Relaxed surfaces of GdSnNi2 (Fm-3m)

Miller indices refer to the conventional cell with roughly a = 6.5 Å. A slab's termination, or an adsorbate's site, needn't be the most stable one. Unless it was free, the lattice is the bulk crystal's, which may come from another functional.

A (110) slab (10 Gd, 20 Ni and 10 Sn atoms), relaxed in r2SCAN:
40
Lattice="7.9334 0 0 -2.6445 7.4797 0 0 0 24.5407" pbc="T T F"
Gd 0 0 7.311
Gd 2.644 3.74 7.311
Sn 5.289 1.87 7.702
Sn 0 5.61 7.702
Ni 2.863 0.781 7.897
Ni -0.218 2.958 7.897
Ni 5.507 4.521 7.897
Ni 2.426 6.698 7.897
Ni 6.842 0.772 9.548
Ni 3.735 2.968 9.548
Ni 1.554 4.512 9.548
Ni -1.554 6.708 9.548
Sn 1.322 1.87 9.815
Sn 3.967 5.61 9.815
Gd 3.967 0 10.134
Gd -1.322 3.74 10.134
Gd 0 0 12.27
Ni 2.484 1.049 12.27
Sn 5.289 1.87 12.27
Ni 0.161 2.691 12.27
Gd 2.644 3.74 12.27
Ni 5.128 4.789 12.27
Sn 0 5.61 12.27
Ni 2.805 6.431 12.27
Gd 3.967 0 14.407
Gd -1.322 3.74 14.407
Sn 1.322 1.87 14.726
Sn 3.967 5.61 14.726
Ni 6.842 0.772 14.993
Ni 3.735 2.968 14.993
Ni 1.554 4.512 14.993
Ni -1.554 6.708 14.993
Ni 2.863 0.781 16.644
Ni -0.218 2.958 16.644
Ni 5.507 4.521 16.644
Ni 2.426 6.698 16.644
Sn 5.289 1.87 16.838
Sn 0 5.61 16.838
Gd 0 0 17.23
Gd 2.644 3.74 17.23

A (111) slab (4 Gd, 8 Ni and 4 Sn atoms, net moment 0.1 μB), relaxed in r2SCAN with the first 6 atoms held:
16
Lattice="4.5804 0 0 -2.2902 3.9667 0 0 0 29.4045" pbc="T T F"
Ni 0 0 12.365
Sn 2.29 1.322 13.3
Ni 0 2.644 14.235
Gd 0 0 15.17
Ni 2.29 1.322 16.105
Sn 0 2.644 17.04
Gd 2.29 1.322 7.47
Ni 0 2.644 8.618
Sn 0 0 9.475
Ni 2.29 1.322 9.979
Gd 0 2.644 11.366
Ni 0 0 17.815
Gd 2.29 1.322 19.048
Ni 0 2.644 21.029
Sn 0 0 21.11
Ni 2.29 1.322 21.513

A (331) slab (16 Gd, 32 Ni and 16 Sn atoms, net moment 0.1 μB), relaxed in r2SCAN with the first 22 atoms held:
64
Lattice="4.5804 0 0 0 19.9654 0 0 0 27.2686" pbc="T T F"
Ni 2.29 3.678 11.777
Ni 0 13.661 11.777
Gd 0 2.102 12.148
Gd 2.29 12.084 12.148
Ni 2.29 0.525 12.52
Ni 0 10.508 12.52
Sn 2.29 8.932 12.891
Sn 0 18.915 12.891
Ni 0 7.356 13.263
Ni 2.29 17.338 13.263
Gd 2.29 5.779 13.634
Gd 0 15.762 13.634
Ni 0 4.203 14.006
Ni 2.29 14.186 14.006
Sn 2.29 2.627 14.377
Sn 0 12.61 14.377
Ni 0 1.051 14.749
Ni 2.29 11.034 14.749
Gd 0 9.457 15.12
Gd 2.29 19.44 15.12
Ni 2.29 7.881 15.492
Ni 0 17.864 15.492
Gd 0 0.997 7.631
Ni 0 9.247 8.405
Ni 2.29 19.33 8.355
Sn 2.29 7.919 8.481
Sn 0 17.841 8.498
Gd 2.29 4.645 8.904
Gd 0 14.584 8.887
Ni 0 6.598 8.995
Ni 2.29 16.516 8.976
Ni 2.29 10.394 9.284
Ni 0 2.929 9.563
Ni 2.29 12.955 9.677
Sn 0 11.522 9.789
Sn 2.29 1.555 9.901
Ni 0 0.121 10.024
Ni 0 16.361 10.732
Ni 2.29 6.468 10.796
Gd 0 8.482 10.754
Gd 2.29 18.359 10.778
Sn 0 5.197 11.277
Sn 2.29 15.15 11.291
Sn 0 6.392 15.977
Sn 2.29 16.344 15.991
Gd 0 3.183 16.49
Ni 2.29 5.181 16.536
Gd 2.29 13.06 16.515
Ni 0 15.074 16.473
Ni 2.29 1.455 17.245
Sn 0 0.021 17.368
Sn 2.29 10.019 17.479
Ni 0 8.587 17.591
Ni 2.29 18.612 17.705
Ni 0 11.147 17.985
Ni 0 5.026 18.293
Ni 2.29 14.943 18.274
Gd 2.29 6.957 18.382
Gd 0 16.896 18.364
Sn 2.29 3.701 18.771
Sn 0 13.623 18.788
Ni 0 2.212 18.913
Ni 2.29 12.295 18.864
Gd 2.29 0.579 19.637

A (210) slab (16 Gd, 32 Ni and 16 Sn atoms, net moment 2.2 μB), relaxed in r2SCAN with the first 20 atoms held:
64
Lattice="7.9334 0 0 2.6445 11.8265 0 0 0 26.9675" pbc="T T F"
Ni 3.967 0 12.035
Ni 2.644 2.957 12.035
Ni 1.322 5.913 12.035
Ni 7.933 8.87 12.035
Gd 1.322 0.591 12.76
Sn 7.933 3.548 12.76
Gd 6.611 6.505 12.76
Sn 5.289 9.461 12.76
Ni 6.611 1.183 13.484
Ni 5.289 4.139 13.484
Ni 3.967 7.096 13.484
Ni 2.644 10.053 13.484
Sn 3.967 1.774 14.208
Gd 2.644 4.731 14.208
Sn 9.256 7.687 14.208
Gd 7.933 10.644 14.208
Ni 1.322 2.365 14.932
Ni 7.933 5.322 14.932
Ni 6.611 8.279 14.932
Ni 5.289 11.235 14.932
Ni 0.825 1.713 8.137
Gd 4.837 5.723 8.124
Gd 9.793 11.463 8.071
Ni 4.471 11.305 8.163
Sn 6.419 2.824 8.407
Sn 3.741 8.814 8.402
Ni 4.027 3.386 9.395
Ni 2.5 6.679 9.39
Ni 5.126 0.748 9.499
Ni 9.244 9.164 9.477
Gd 1.168 4.087 9.706
Gd 6.442 9.959 9.742
Sn 2.63 1.205 9.903
Sn 7.855 7.035 9.882
Ni 6.268 4.936 10.11
Ni 5.208 7.307 10.119
Ni 7.802 1.366 10.295
Ni 3.608 10.787 10.33
Sn 3.869 5.285 11.266
Sn 9.135 11.166 11.31
Gd 5.36 2.421 11.429
Gd 2.725 8.286 11.429
Gd 6.54 2.901 15.539
Gd 3.886 8.862 15.538
Sn 0.097 0.037 15.702
Sn 5.409 5.983 15.658
Ni 3.003 6.361 16.637
Ni 4.098 3.956 16.673
Ni 9.337 9.841 16.849
Ni 5.632 0.386 16.858
Sn 1.337 4.117 17.064
Sn 6.69 10.113 17.086
Gd 8.103 7.189 17.225
Gd 2.799 1.235 17.261
Ni 6.774 4.574 17.468
Ni 5.3 7.985 17.491
Ni 7.873 1.936 17.573
Ni 4.111 10.469 17.577
Sn 5.481 2.498 18.56
Sn 2.87 8.334 18.566
Ni 3.142 3.608 18.831
Ni 2.14 5.843 18.804
Gd 9.707 11.426 18.844
Gd 4.752 5.686 18.897
